Relaxed structures: F-43m CdS(110) on Pm-3m K3AuO(110)

3 cells of CdS(110) on 2 of K3AuO(110), with [1-1-2] along [1-10]; the film is strained by +2.1% and +2.1% in the plane and −2.2% along its normal. The learned potential PET-MAD placed the film on the substrate, for up to three pairs of terminations. DFT then relaxed up to 6 Å on each side of the interface, with the rest of the substrate held and the rest of the film rigid, and the same atoms of each slab alone.

The strained slab of F-43m CdS(110) alone (33 Cd and 33 S atoms), relaxed in r2SCAN+rVV10:
66
Lattice="0 7.3334 0 -10.371 0 0 0 0 33.6" pbc="T T F"
S -6.682 1.877 6.572
S -10.138 4.322 6.573
S -3.223 6.767 6.572
Cd -9.052 2.193 7.189
Cd -2.137 4.638 7.189
Cd -5.593 7.082 7.189
Cd -2.372 0.646 8.601
Cd -5.83 3.09 8.602
Cd -9.286 5.534 8.602
S -10.188 0.59 8.739
S -3.274 3.036 8.74
S -6.732 5.48 8.739
S -6.727 1.821 10.694
S -10.185 4.265 10.695
S -3.27 6.71 10.693
Cd -9.287 1.866 10.779
Cd -2.373 4.31 10.779
Cd -5.83 6.753 10.778
S -10.211 0.569 12.745
Cd -2.402 0.611 12.746
S -3.297 3.013 12.745
Cd -5.859 3.055 12.746
Cd -9.316 5.5 12.746
S -6.754 5.457 12.745
Cd -9.316 1.833 14.773
S -6.754 1.791 14.772
S -10.211 4.235 14.772
Cd -2.402 4.278 14.773
Cd -5.859 6.722 14.773
S -3.297 6.68 14.772
S -10.211 0.569 16.799
Cd -2.402 0.611 16.799
S -3.297 3.013 16.799
Cd -5.859 3.055 16.799
Cd -9.316 5.5 16.799
S -6.754 5.457 16.799
Cd -9.316 1.833 18.826
S -6.754 1.791 18.826
S -10.211 4.235 18.826
Cd -2.402 4.278 18.826
Cd -5.859 6.722 18.826
S -3.297 6.68 18.826
S -10.211 0.569 20.852
Cd -2.402 0.611 20.853
S -3.297 3.013 20.852
Cd -5.859 3.055 20.853
Cd -9.316 5.5 20.853
S -6.754 5.457 20.852
Cd -9.288 1.865 22.82
Cd -2.374 4.309 22.82
Cd -5.831 6.753 22.82
S -6.727 1.82 22.906
S -10.184 4.265 22.906
S -3.27 6.709 22.906
S -10.188 0.592 24.861
S -3.274 3.037 24.861
S -6.731 5.481 24.861
Cd -2.373 0.646 24.999
Cd -5.83 3.09 24.999
Cd -9.287 5.535 24.999
Cd -9.05 2.195 26.412
Cd -2.136 4.64 26.412
Cd -5.593 7.084 26.412
S -6.679 1.882 27.029
S -10.136 4.326 27.029
S -3.222 6.771 27.029
